Relaxed surfaces of Sr4PaN4 (C2/m)

Miller indices refer to the conventional cell with roughly a = 12.5 Å, b = 3.7 Å, c = 9.4 Å, beta = 119.7°. A slab's termination, or an adsorbate's site, needn't be the most stable one. Unless it was free, the lattice is the bulk crystal's, which may come from another functional.

A (001) slab (8 N, 2 Pa and 8 Sr atoms), relaxed in r2SCAN+rVV10:
18
Lattice="3.6792 0 0 -1.8396 6.2261 0 0 0 29.6076" pbc="T T F"
Sr 0 6.003 7.759
N 0 1.001 8.809
Sr 1.84 2.82 9.271
N 0 4.854 10.046
Pa 0 0.026 10.803
N 1.84 1.419 11.457
Sr 0 3.46 12.277
N 1.84 5.26 12.859
Sr 1.84 0.434 13.84
Sr 1.84 4.273 15.768
N 0 5.674 16.749
Sr 0 1.248 17.33
N 1.84 3.288 18.151
Pa 0 4.682 18.805
N 1.84 6.08 19.562
Sr 1.84 1.888 20.336
N 0 3.707 20.798
Sr 1.84 4.931 21.848

A (001) slab with N2Sr4 beyond the crystal's formula (10 N, 2 Pa and 12 Sr atoms), relaxed in r2SCAN+rVV10:
24
Lattice="3.6792 0 0 0 12.4523 0 0 0 28.5324" pbc="T T F"
Sr 0 11.576 7.696
N 1.84 0.376 8.702
Sr 0 1.985 9.362
Sr 1.84 12.004 11.149
Sr 0 5.979 11.276
N 0 1.04 12.059
N 1.84 7.196 12.387
Sr 1.84 2.812 12.75
Sr 0 8.982 12.791
N 1.84 11.037 13.533
N 0 4.852 13.632
Pa 0 0.004 14.18
Pa 1.84 6.222 14.352
N 1.84 1.374 14.9
N 0 7.641 15
Sr 1.84 9.696 15.742
Sr 0 3.414 15.782
N 0 11.483 16.146
N 1.84 5.186 16.473
Sr 1.84 0.247 17.257
Sr 0 6.674 17.384
Sr 1.84 4.241 19.17
N 0 5.851 19.831
Sr 1.84 7.102 20.837

A (001) slab with Sr2 beyond the crystal's formula (16 N, 4 Pa and 18 Sr atoms), relaxed in r2SCAN+rVV10:
38
Lattice="3.6792 0 0 0 12.4523 0 0 0 33.4785" pbc="T T F"
Sr 0 2.169 8.081
Sr 1.84 11.956 9.642
Sr 0 5.986 9.66
N 0 1.061 10.326
N 1.84 7.233 10.787
Sr 1.84 2.869 11.219
Sr 0 8.974 11.224
N 0 4.836 12.026
N 1.84 11.114 11.989
Pa 0 0.021 12.681
Pa 1.84 6.237 12.747
N 1.84 1.363 13.283
N 0 7.66 13.404
Sr 1.84 9.684 14.208
Sr 0 3.485 14.266
N 0 11.528 14.681
N 1.84 5.256 14.814
Sr 1.84 0.433 15.74
Sr 0 6.694 15.774
Sr 1.84 4.275 17.739
Sr 0 10.465 17.705
N 1.84 11.904 18.664
N 0 5.632 18.798
Sr 0 1.223 19.213
Sr 1.84 7.476 19.27
N 0 9.5 20.075
N 1.84 3.345 20.195
Pa 1.84 10.923 20.731
Pa 0 4.687 20.798
N 1.84 6.046 21.49
N 0 12.324 21.452
Sr 1.84 1.838 22.26
Sr 0 8.186 22.255
N 1.84 9.927 22.691
N 0 3.647 23.152
Sr 1.84 5.204 23.836
Sr 0 11.174 23.818
Sr 0 2.539 25.398
